Relaxed structures from a DFT study of atomic H adsorbed on Ir(111) precovered with 7.8 F per nm²

They can include metastable forms and reference structures, such as a clean host or a free molecule. Learned potentials proposed many of the starting structures, and made any amorphous part.

A slab (F8HIr96), relaxed in rev-vdW-DF2 with the first 64 atoms held:
105
Lattice="10.9144 0 0 -5.4572 9.4522 0 0 0 27.5" pbc="T T F"
Ir 1.364 0.788 6
Ir 4.093 0.788 6
Ir 6.822 0.788 6
Ir 9.55 0.788 6
Ir 0 3.151 6
Ir 2.729 3.151 6
Ir 5.457 3.151 6
Ir 8.186 3.151 6
Ir -1.364 5.514 6
Ir 1.364 5.514 6
Ir 4.093 5.514 6
Ir 6.822 5.514 6
Ir -2.729 7.877 6
Ir 0 7.877 6
Ir 2.729 7.877 6
Ir 5.457 7.877 6
Ir 0 0 8.228
Ir 2.729 0 8.228
Ir 5.457 0 8.228
Ir 8.186 0 8.228
Ir -1.364 2.363 8.228
Ir 1.364 2.363 8.228
Ir 4.093 2.363 8.228
Ir 6.822 2.363 8.228
Ir -2.729 4.726 8.228
Ir 0 4.726 8.228
Ir 2.729 4.726 8.228
Ir 5.457 4.726 8.228
Ir -4.093 7.089 8.228
Ir -1.364 7.089 8.228
Ir 1.364 7.089 8.228
Ir 4.093 7.089 8.228
Ir 0 1.575 10.456
Ir 2.729 1.575 10.456
Ir 5.457 1.575 10.456
Ir 8.186 1.575 10.456
Ir -1.364 3.938 10.456
Ir 1.364 3.938 10.456
Ir 4.093 3.938 10.456
Ir 6.822 3.938 10.456
Ir -2.729 6.301 10.456
Ir 0 6.301 10.456
Ir 2.729 6.301 10.456
Ir 5.457 6.301 10.456
Ir -4.093 8.665 10.456
Ir -1.364 8.665 10.456
Ir 1.364 8.665 10.456
Ir 4.093 8.665 10.456
Ir 1.364 0.788 12.684
Ir 4.093 0.788 12.684
Ir 6.822 0.788 12.684
Ir 9.55 0.788 12.684
Ir 0 3.151 12.684
Ir 2.729 3.151 12.684
Ir 5.457 3.151 12.684
Ir 8.186 3.151 12.684
Ir -1.364 5.514 12.684
Ir 1.364 5.514 12.684
Ir 4.093 5.514 12.684
Ir 6.822 5.514 12.684
Ir -2.729 7.877 12.684
Ir 0 7.877 12.684
Ir 2.729 7.877 12.684
Ir 5.457 7.877 12.684
Ir 10.895 0.01 14.931
Ir 1.344 2.375 14.929
Ir 4.096 2.364 14.866
Ir 6.85 2.353 14.914
Ir -2.703 4.711 14.914
Ir 2.71 4.738 14.931
Ir 5.461 4.726 14.868
Ir -4.091 7.086 14.868
Ir -1.341 7.07 14.914
Ir 4.08 7.096 14.939
Ir -2.728 9.449 14.866
Ir 0.028 9.436 14.907
Ir -1.361 2.361 14.973
Ir 0.004 4.724 14.973
Ir 1.37 7.088 14.971
Ir 2.733 9.448 14.971
Ir 2.775 1.549 17.048
Ir 4.124 3.903 17.049
Ir -4.047 8.655 17.049
Ir 0.041 1.553 17.108
Ir 5.417 1.596 17.054
Ir 8.153 1.591 17.119
Ir 1.404 3.915 17.108
Ir 6.78 3.929 17.076
Ir -1.389 3.953 17.119
Ir -2.741 6.343 17.075
Ir -0.03 6.322 17.119
Ir 2.765 6.277 17.109
Ir 5.478 6.29 17.069
Ir 4.132 8.645 17.109
Ir -1.403 8.689 17.054
Ir 1.326 8.687 17.118
H 6.837 5.504 18.153
F 0.092 1.524 19.017
F 8.108 1.617 19.027
F 1.454 3.885 19.017
F -1.44 3.982 19.025
F -0.075 6.348 19.027
F 2.811 6.25 19.019
F 4.178 8.619 19.019
F 1.275 8.716 19.026

A slab (F8HIr96), relaxed in rev-vdW-DF2 with the first 64 atoms held:
105
Lattice="10.9144 0 0 -5.4572 9.4522 0 0 0 27.5" pbc="T T F"
Ir 1.364 0.788 6
Ir 4.093 0.788 6
Ir 6.822 0.788 6
Ir 9.55 0.788 6
Ir 0 3.151 6
Ir 2.729 3.151 6
Ir 5.457 3.151 6
Ir 8.186 3.151 6
Ir -1.364 5.514 6
Ir 1.364 5.514 6
Ir 4.093 5.514 6
Ir 6.822 5.514 6
Ir -2.729 7.877 6
Ir 0 7.877 6
Ir 2.729 7.877 6
Ir 5.457 7.877 6
Ir 0 0 8.228
Ir 2.729 0 8.228
Ir 5.457 0 8.228
Ir 8.186 0 8.228
Ir -1.364 2.363 8.228
Ir 1.364 2.363 8.228
Ir 4.093 2.363 8.228
Ir 6.822 2.363 8.228
Ir -2.729 4.726 8.228
Ir 0 4.726 8.228
Ir 2.729 4.726 8.228
Ir 5.457 4.726 8.228
Ir -4.093 7.089 8.228
Ir -1.364 7.089 8.228
Ir 1.364 7.089 8.228
Ir 4.093 7.089 8.228
Ir 0 1.575 10.456
Ir 2.729 1.575 10.456
Ir 5.457 1.575 10.456
Ir 8.186 1.575 10.456
Ir -1.364 3.938 10.456
Ir 1.364 3.938 10.456
Ir 4.093 3.938 10.456
Ir 6.822 3.938 10.456
Ir -2.729 6.301 10.456
Ir 0 6.301 10.456
Ir 2.729 6.301 10.456
Ir 5.457 6.301 10.456
Ir -4.093 8.665 10.456
Ir -1.364 8.665 10.456
Ir 1.364 8.665 10.456
Ir 4.093 8.665 10.456
Ir 1.364 0.788 12.684
Ir 4.093 0.788 12.684
Ir 6.822 0.788 12.684
Ir 9.55 0.788 12.684
Ir 0 3.151 12.684
Ir 2.729 3.151 12.684
Ir 5.457 3.151 12.684
Ir 8.186 3.151 12.684
Ir -1.364 5.514 12.684
Ir 1.364 5.514 12.684
Ir 4.093 5.514 12.684
Ir 6.822 5.514 12.684
Ir -2.729 7.877 12.684
Ir 0 7.877 12.684
Ir 2.729 7.877 12.684
Ir 5.457 7.877 12.684
Ir 10.901 0.006 14.936
Ir 1.345 2.374 14.929
Ir 4.097 2.361 14.865
Ir 6.853 2.352 14.91
Ir -2.7 4.719 14.919
Ir 2.709 4.738 14.929
Ir 5.467 4.726 14.864
Ir -4.093 7.089 14.866
Ir -1.343 7.068 14.919
Ir 4.082 7.098 14.936
Ir -2.724 9.444 14.864
Ir 0.026 9.431 14.91
Ir -1.36 2.363 14.976
Ir 0 4.726 14.975
Ir 1.367 7.085 14.976
Ir 2.734 9.449 14.972
Ir 2.778 1.55 17.046
Ir 4.14 3.908 17.047
Ir 5.499 6.272 17.045
Ir -4.046 8.644 17.045
Ir 0.046 1.548 17.108
Ir 5.419 1.598 17.056
Ir 8.149 1.595 17.118
Ir 1.409 3.912 17.105
Ir -1.394 3.952 17.128
Ir 6.782 3.954 17.056
Ir -2.763 6.321 17.125
Ir -0.027 6.32 17.128
Ir 2.775 6.275 17.108
Ir 4.134 8.641 17.108
Ir -1.398 8.69 17.056
Ir 1.329 8.686 17.118
H -2.711 6.291 18.723
F 0.097 1.517 19.016
F 8.101 1.622 19.026
F -1.397 3.933 19.032
F 1.465 3.882 19.014
F 2.829 6.248 19.016
F -0.01 6.335 19.032
F 4.182 8.613 19.017
F 1.283 8.716 19.026

A slab (F8HIr96), relaxed in rev-vdW-DF2 with the first 64 atoms held:
105
Lattice="10.9144 0 0 -5.4572 9.4522 0 0 0 27.5" pbc="T T F"
Ir 1.364 0.788 6
Ir 4.093 0.788 6
Ir 6.822 0.788 6
Ir 9.55 0.788 6
Ir 0 3.151 6
Ir 2.729 3.151 6
Ir 5.457 3.151 6
Ir 8.186 3.151 6
Ir -1.364 5.514 6
Ir 1.364 5.514 6
Ir 4.093 5.514 6
Ir 6.822 5.514 6
Ir -2.729 7.877 6
Ir 0 7.877 6
Ir 2.729 7.877 6
Ir 5.457 7.877 6
Ir 0 0 8.228
Ir 2.729 0 8.228
Ir 5.457 0 8.228
Ir 8.186 0 8.228
Ir -1.364 2.363 8.228
Ir 1.364 2.363 8.228
Ir 4.093 2.363 8.228
Ir 6.822 2.363 8.228
Ir -2.729 4.726 8.228
Ir 0 4.726 8.228
Ir 2.729 4.726 8.228
Ir 5.457 4.726 8.228
Ir -4.093 7.089 8.228
Ir -1.364 7.089 8.228
Ir 1.364 7.089 8.228
Ir 4.093 7.089 8.228
Ir 0 1.575 10.456
Ir 2.729 1.575 10.456
Ir 5.457 1.575 10.456
Ir 8.186 1.575 10.456
Ir -1.364 3.938 10.456
Ir 1.364 3.938 10.456
Ir 4.093 3.938 10.456
Ir 6.822 3.938 10.456
Ir -2.729 6.301 10.456
Ir 0 6.301 10.456
Ir 2.729 6.301 10.456
Ir 5.457 6.301 10.456
Ir -4.093 8.665 10.456
Ir -1.364 8.665 10.456
Ir 1.364 8.665 10.456
Ir 4.093 8.665 10.456
Ir 1.364 0.788 12.684
Ir 4.093 0.788 12.684
Ir 6.822 0.788 12.684
Ir 9.55 0.788 12.684
Ir 0 3.151 12.684
Ir 2.729 3.151 12.684
Ir 5.457 3.151 12.684
Ir 8.186 3.151 12.684
Ir -1.364 5.514 12.684
Ir 1.364 5.514 12.684
Ir 4.093 5.514 12.684
Ir 6.822 5.514 12.684
Ir -2.729 7.877 12.684
Ir 0 7.877 12.684
Ir 2.729 7.877 12.684
Ir 5.457 7.877 12.684
Ir 1.396 2.345 14.902
Ir 6.802 2.37 14.937
Ir 9.549 2.354 14.866
Ir 0.007 4.732 14.866
Ir 2.76 4.71 14.902
Ir 5.464 4.711 14.946
Ir 8.163 4.739 14.929
Ir -4.076 7.091 14.946
Ir -1.38 7.102 14.937
Ir 1.371 7.104 14.902
Ir 4.101 7.084 14.875
Ir -5.428 9.433 14.903
Ir 2.719 9.439 14.902
Ir 4.1 2.354 14.976
Ir -2.717 9.45 14.976
Ir 0.002 9.451 14.967
Ir 8.249 1.571 17.048
Ir -1.318 3.911 17.049
Ir 0.036 6.25 17.048
Ir -0.033 1.595 17.051
Ir 2.688 1.599 17.114
Ir 5.491 1.571 17.114
Ir 6.854 3.932 17.113
Ir 1.331 3.957 17.051
Ir 4.074 3.971 17.128
Ir -2.707 6.276 17.113
Ir 2.73 6.297 17.05
Ir 5.417 6.324 17.098
Ir -1.343 8.638 17.114
Ir 1.414 8.635 17.114
Ir -4.13 8.664 17.127
Ir 4.098 8.666 17.05
H 5.451 6.304 18.697
F 2.637 1.628 19.021
F 5.509 1.564 19.012
F 6.915 3.88 19.026
F 4.017 3.988 19.043
F -2.63 6.248 19.026
F -1.329 8.625 19.012
F 1.488 8.594 19.043
F -4.173 8.705 19.043

A slab (F8HIr96), relaxed in rev-vdW-DF2 with the first 64 atoms held:
105
Lattice="10.9144 0 0 -5.4572 9.4522 0 0 0 27.5" pbc="T T F"
Ir 1.364 0.788 6
Ir 4.093 0.788 6
Ir 6.822 0.788 6
Ir 9.55 0.788 6
Ir 0 3.151 6
Ir 2.729 3.151 6
Ir 5.457 3.151 6
Ir 8.186 3.151 6
Ir -1.364 5.514 6
Ir 1.364 5.514 6
Ir 4.093 5.514 6
Ir 6.822 5.514 6
Ir -2.729 7.877 6
Ir 0 7.877 6
Ir 2.729 7.877 6
Ir 5.457 7.877 6
Ir 0 0 8.228
Ir 2.729 0 8.228
Ir 5.457 0 8.228
Ir 8.186 0 8.228
Ir -1.364 2.363 8.228
Ir 1.364 2.363 8.228
Ir 4.093 2.363 8.228
Ir 6.822 2.363 8.228
Ir -2.729 4.726 8.228
Ir 0 4.726 8.228
Ir 2.729 4.726 8.228
Ir 5.457 4.726 8.228
Ir -4.093 7.089 8.228
Ir -1.364 7.089 8.228
Ir 1.364 7.089 8.228
Ir 4.093 7.089 8.228
Ir 0 1.575 10.456
Ir 2.729 1.575 10.456
Ir 5.457 1.575 10.456
Ir 8.186 1.575 10.456
Ir -1.364 3.938 10.456
Ir 1.364 3.938 10.456
Ir 4.093 3.938 10.456
Ir 6.822 3.938 10.456
Ir -2.729 6.301 10.456
Ir 0 6.301 10.456
Ir 2.729 6.301 10.456
Ir 5.457 6.301 10.456
Ir -4.093 8.665 10.456
Ir -1.364 8.665 10.456
Ir 1.364 8.665 10.456
Ir 4.093 8.665 10.456
Ir 1.364 0.788 12.684
Ir 4.093 0.788 12.684
Ir 6.822 0.788 12.684
Ir 9.55 0.788 12.684
Ir 0 3.151 12.684
Ir 2.729 3.151 12.684
Ir 5.457 3.151 12.684
Ir 8.186 3.151 12.684
Ir -1.364 5.514 12.684
Ir 1.364 5.514 12.684
Ir 4.093 5.514 12.684
Ir 6.822 5.514 12.684
Ir -2.729 7.877 12.684
Ir 0 7.877 12.684
Ir 2.729 7.877 12.684
Ir 5.457 7.877 12.684
Ir -0.004 0.023 14.899
Ir 2.734 0.015 14.898
Ir 8.175 0.003 14.934
Ir 4.081 2.354 14.9
Ir 6.846 2.359 14.907
Ir -2.703 4.71 14.909
Ir 2.706 4.731 14.934
Ir 5.46 4.717 14.871
Ir -4.085 7.09 14.865
Ir -1.343 7.071 14.91
Ir 4.079 7.077 14.905
Ir 0.02 9.437 14.907
Ir -1.355 2.363 14.967
Ir 1.364 2.369 14.963
Ir 0.005 4.719 14.971
Ir 1.371 7.087 14.965
Ir 5.451 1.595 17.048
Ir -4.086 8.635 17.047
Ir 4.137 8.637 17.046
Ir -1.39 8.665 17.049
Ir 0.009 1.532 17.113
Ir 2.772 1.55 17.117
Ir 8.171 1.567 17.113
Ir 1.392 3.936 17.113
Ir 4.137 3.928 17.05
Ir 6.783 3.931 17.075
Ir -1.393 3.95 17.115
Ir -2.744 6.341 17.07
Ir -0.026 6.322 17.116
Ir 2.778 6.298 17.114
Ir 5.466 6.313 17.079
Ir 1.355 8.682 17.116
H 6.819 5.507 18.143
F 0.009 1.453 19.024
F 2.84 1.51 19.045
F 8.119 1.592 19.029
F 1.413 3.933 19.014
F -1.448 3.979 19.022
F 2.849 6.31 19.035
F -0.078 6.357 19.026
F 1.313 8.71 19.03

A slab (F8HIr96), relaxed in rev-vdW-DF2 with the first 64 atoms held:
105
Lattice="10.9144 0 0 -5.4572 9.4522 0 0 0 27.5" pbc="T T F"
Ir 1.364 0.788 6
Ir 4.093 0.788 6
Ir 6.822 0.788 6
Ir 9.55 0.788 6
Ir 0 3.151 6
Ir 2.729 3.151 6
Ir 5.457 3.151 6
Ir 8.186 3.151 6
Ir -1.364 5.514 6
Ir 1.364 5.514 6
Ir 4.093 5.514 6
Ir 6.822 5.514 6
Ir -2.729 7.877 6
Ir 0 7.877 6
Ir 2.729 7.877 6
Ir 5.457 7.877 6
Ir 0 0 8.228
Ir 2.729 0 8.228
Ir 5.457 0 8.228
Ir 8.186 0 8.228
Ir -1.364 2.363 8.228
Ir 1.364 2.363 8.228
Ir 4.093 2.363 8.228
Ir 6.822 2.363 8.228
Ir -2.729 4.726 8.228
Ir 0 4.726 8.228
Ir 2.729 4.726 8.228
Ir 5.457 4.726 8.228
Ir -4.093 7.089 8.228
Ir -1.364 7.089 8.228
Ir 1.364 7.089 8.228
Ir 4.093 7.089 8.228
Ir 0 1.575 10.456
Ir 2.729 1.575 10.456
Ir 5.457 1.575 10.456
Ir 8.186 1.575 10.456
Ir -1.364 3.938 10.456
Ir 1.364 3.938 10.456
Ir 4.093 3.938 10.456
Ir 6.822 3.938 10.456
Ir -2.729 6.301 10.456
Ir 0 6.301 10.456
Ir 2.729 6.301 10.456
Ir 5.457 6.301 10.456
Ir -4.093 8.665 10.456
Ir -1.364 8.665 10.456
Ir 1.364 8.665 10.456
Ir 4.093 8.665 10.456
Ir 1.364 0.788 12.684
Ir 4.093 0.788 12.684
Ir 6.822 0.788 12.684
Ir 9.55 0.788 12.684
Ir 0 3.151 12.684
Ir 2.729 3.151 12.684
Ir 5.457 3.151 12.684
Ir 8.186 3.151 12.684
Ir -1.364 5.514 12.684
Ir 1.364 5.514 12.684
Ir 4.093 5.514 12.684
Ir 6.822 5.514 12.684
Ir -2.729 7.877 12.684
Ir 0 7.877 12.684
Ir 2.729 7.877 12.684
Ir 5.457 7.877 12.684
Ir 1.357 2.382 14.896
Ir 4.099 2.359 14.865
Ir 6.844 2.354 14.91
Ir 9.539 2.365 14.935
Ir -2.708 4.717 14.907
Ir 2.714 4.741 14.931
Ir 5.463 4.73 14.869
Ir -4.087 7.099 14.9
Ir -1.344 7.07 14.915
Ir 4.078 7.095 14.943
Ir -2.742 9.438 14.893
Ir 0.025 9.438 14.905
Ir 5.45 9.434 14.93
Ir 0.006 4.725 14.967
Ir 1.369 7.085 14.971
Ir 2.736 9.449 14.966
Ir 0.036 1.57 17.046
Ir 2.757 1.568 17.043
Ir -1.381 8.689 17.046
Ir 5.415 1.596 17.053
Ir 8.176 1.592 17.113
Ir -1.37 3.927 17.115
Ir 1.397 3.897 17.112
Ir 4.125 3.9 17.054
Ir 6.786 3.922 17.075
Ir -2.73 6.316 17.069
Ir -0.029 6.316 17.12
Ir 2.76 6.271 17.112
Ir 5.464 6.268 17.069
Ir -4.061 8.673 17.117
Ir 1.329 8.687 17.115
Ir 4.119 8.661 17.114
H 6.83 5.508 18.152
F 8.137 1.618 19.028
F 1.423 3.809 19.032
F -1.418 3.951 19.029
F 2.795 6.249 19.023
F -0.076 6.341 19.029
F 1.27 8.723 19.023
F 4.14 8.671 19.021
F -4.002 8.668 19.054
